Relaxed structures from a DFT study of Si on As's site next to a vacancy of As in GaAs (F-43m)

They can include metastable forms, forms that only their symmetry keeps from distorting, and reference structures, such as a clean host or a free molecule. Many lattices were held, and may come from another functional. Learned potentials proposed many of the starting structures, and made any amorphous part.

A supercell with the defect (106 As, 108 Ga and 1 Si atoms), relaxed in r2SCAN:
215
Lattice="0 0 -17.0037 17.0042 0 0 0 -17.0043 0" pbc="T T T"
Ga 5.669 -11.351 -16.993
Ga 11.341 -11.346 -17.001
Ga 2.85 -8.529 -16.977
Ga 8.509 -8.514 -16.99
Ga 14.163 -8.505 -17
Ga 5.695 -5.687 -16.982
Ga 11.329 -5.671 -16.989
Ga 16.976 -5.64 -16.998
As 1.402 -15.641 -15.64
As 7.081 -15.593 -15.591
As 12.756 -15.591 -15.591
As 4.244 -12.764 -15.587
As 9.918 -12.758 -15.587
As 15.589 -12.758 -15.59
As 1.411 -9.927 -15.579
As 7.082 -9.924 -15.58
As 12.754 -9.925 -15.581
As 4.252 -7.086 -15.578
As 9.916 -7.088 -15.573
As 15.584 -7.087 -15.589
As 1.416 -4.254 -15.588
As 12.77 -4.254 -15.604
As 7.09 -4.248 -15.579
As 4.232 -1.427 -15.608
As 9.922 -1.42 -15.59
As 15.596 -1.431 -15.607
Ga 0.003 -14.196 -14.194
Ga 5.667 -14.174 -14.171
Ga 11.338 -14.174 -14.171
Ga 2.835 -11.345 -14.164
Ga 8.504 -11.34 -14.165
Ga 14.175 -11.34 -14.165
Ga 0.001 -8.495 -14.165
Ga 5.67 -8.507 -14.155
Ga 11.341 -8.504 -14.159
Ga 2.831 -5.667 -14.16
Ga 8.501 -5.674 -14.151
Ga 14.17 -5.667 -14.17
Ga -0.001 -2.837 -14.17
Ga 5.649 -2.838 -14.174
Ga 11.348 -2.839 -14.18
Ga 2.825 -0.005 -14.182
Ga 8.5 -0.005 -14.173
Ga 14.18 -0.007 -14.184
As 4.244 -15.588 -12.763
As 9.917 -15.588 -12.757
As 15.589 -15.591 -12.76
As 1.407 -12.753 -12.755
As 7.083 -12.754 -12.753
As 12.753 -12.753 -12.753
As 9.928 -4.251 -12.751
As 15.585 -4.251 -12.755
As 1.416 -1.419 -12.755
As 7.076 -1.419 -12.762
As 12.759 -1.419 -12.76
As 4.243 -9.922 -12.748
As 9.918 -9.919 -12.748
As 15.589 -9.915 -12.748
As 1.414 -7.084 -12.747
As 7.075 -7.081 -12.737
As 12.759 -7.084 -12.746
As 4.245 -4.251 -12.745
Ga 5.661 -17.002 -11.342
Ga 2.833 -14.164 -11.343
Ga 8.502 -14.169 -11.337
Ga 14.174 -14.168 -11.34
Ga 0.003 -11.312 -11.312
Ga 5.669 -11.333 -11.333
Ga 11.338 -11.333 -11.333
Ga 2.832 -8.501 -11.322
Ga 8.501 -8.499 -11.328
Ga 14.18 -8.495 -11.321
Ga 0 -5.656 -11.331
Ga 5.651 -5.667 -11.306
Ga 11.347 -5.665 -11.323
Ga 2.827 -2.832 -11.323
Ga 8.491 -2.838 -11.34
Ga 14.172 -2.833 -11.334
Ga -0.001 -0.003 -11.339
Ga 11.338 -0.001 -11.344
As 1.412 -15.578 -9.927
As 7.081 -15.583 -9.924
As 12.752 -15.582 -9.926
As 4.244 -12.744 -9.918
As 9.918 -12.749 -9.919
As 15.587 -12.747 -9.918
As 1.401 -9.868 -9.869
As 7.079 -9.912 -9.913
As 12.755 -9.914 -9.916
As 4.216 -7.08 -9.9
As 9.919 -7.08 -9.914
As 15.596 -7.072 -9.902
As 1.415 -4.257 -9.914
As 7.074 -4.238 -9.91
As 12.768 -4.248 -9.904
As 4.26 -1.415 -9.922
As 9.913 -1.414 -9.931
As 15.586 -1.414 -9.918
Ga 2.844 -16.989 -8.528
Ga 8.504 -16.996 -8.506
Ga 14.163 -17.001 -8.508
Ga -0.001 -14.166 -8.501
Ga 5.667 -14.162 -8.507
Ga 11.34 -14.162 -8.504
Ga 2.828 -11.319 -8.498
Ga 8.502 -11.329 -8.501
Ga 14.176 -11.325 -8.498
Ga 5.658 -8.485 -8.5
Ga 11.34 -8.495 -8.498
Ga 8.488 -5.667 -8.5
Ga 14.197 -5.66 -8.468
Ga 5.621 -2.855 -8.452
Ga 11.324 -2.833 -8.512
Ga 17.001 -2.843 -8.505
Ga 0.005 -8.411 -8.403
Ga 2.832 -5.639 -8.444
As 4.251 -15.583 -7.089
As 9.917 -15.574 -7.089
As 15.58 -15.583 -7.09
As 1.415 -12.749 -7.085
As 7.077 -12.741 -7.084
As 12.758 -12.747 -7.085
As 4.232 -9.894 -7.077
As 9.925 -9.918 -7.083
As 15.59 -9.906 -7.073
As 7.085 -7.087 -7.073
As 12.756 -7.075 -7.078
Si 4.258 -4.308 -7.094
As 9.916 -4.251 -7.089
As 1.389 -1.38 -7.096
As 7.091 -1.412 -7.099
As 12.726 -1.401 -7.102
As 15.612 -4.229 -7.036
As 1.363 -6.92 -6.932
Ga 3.065 -2.668 -5.92
Ga 5.692 -16.992 -5.686
Ga 11.329 -16.993 -5.671
Ga 16.978 -16.995 -5.656
Ga 2.83 -14.17 -5.671
Ga 8.503 -14.156 -5.672
Ga 14.169 -14.17 -5.669
Ga 5.651 -11.323 -5.668
Ga 11.35 -11.325 -5.666
Ga 17.002 -11.335 -5.665
Ga 2.786 -8.47 -5.679
Ga 8.506 -8.5 -5.672
Ga 14.193 -8.468 -5.664
Ga 11.336 -5.657 -5.662
Ga 5.672 -5.609 -5.698
Ga 8.507 -2.822 -5.676
Ga 14.147 -2.803 -5.697
Ga 0.069 -5.334 -5.343
As 1.414 -15.588 -4.255
As 12.77 -15.604 -4.253
As 4.247 -12.753 -4.252
As 15.586 -12.754 -4.251
As 7.094 -9.928 -4.253
As 4.301 -7.116 -4.283
As 9.922 -7.088 -4.251
As 7.119 -4.263 -4.252
As 12.761 -4.25 -4.253
As 15.613 -1.472 -4.267
As 9.922 -1.414 -4.252
As 7.089 -15.58 -4.249
As 9.932 -12.753 -4.25
As 1.417 -9.919 -4.249
As 12.768 -9.903 -4.248
As 15.606 -7.027 -4.237
As 4.254 -1.396 -4.238
Ga 0.08 -3.205 -3.217
Ga 16.978 -8.512 -2.861
Ga 5.705 -2.837 -2.874
Ga 0 -14.173 -2.84
Ga 5.653 -14.182 -2.836
Ga 11.35 -14.184 -2.837
Ga 8.503 -11.353 -2.829
Ga 2.829 -11.342 -2.833
Ga 14.171 -11.337 -2.834
Ga 5.693 -8.533 -2.812
Ga 11.327 -8.513 -2.832
Ga 8.521 -5.671 -2.825
Ga 14.141 -5.696 -2.804
Ga 11.34 -2.841 -2.843
Ga 2.794 -0.024 -2.824
Ga 8.506 -0.003 -2.836
Ga 14.197 -0.038 -2.842
Ga 3.091 -5.937 -2.586
As 1.36 -1.591 -1.599
As 15.612 -4.262 -1.483
As 4.232 -15.604 -1.423
As 9.923 -15.591 -1.419
As 15.596 -15.607 -1.431
As 1.415 -12.758 -1.417
As 7.078 -12.766 -1.416
As 12.76 -12.761 -1.418
As 4.253 -9.932 -1.41
As 9.916 -9.931 -1.413
As 15.584 -9.918 -1.414
As 1.378 -7.116 -1.388
As 7.098 -7.092 -1.412
As 12.724 -7.102 -1.4
As 9.926 -4.251 -1.411
As 4.281 -4.219 -1.403
As 7.082 -1.418 -1.419
As 12.757 -1.425 -1.425
Ga 0.01 -0.099 -0.098
Ga 2.827 -14.185 -0.001
Ga 8.503 -14.178 -0.001
Ga 14.18 -14.185 -0.006
Ga -0.001 -11.34 -0.004
Ga 2.784 -2.82 -0.029
Ga 8.505 -2.835 -0.004
Ga 14.198 -2.841 -0.038
Ga 5.658 -0.004 -0.004
Ga 11.342 -0.006 -0.005
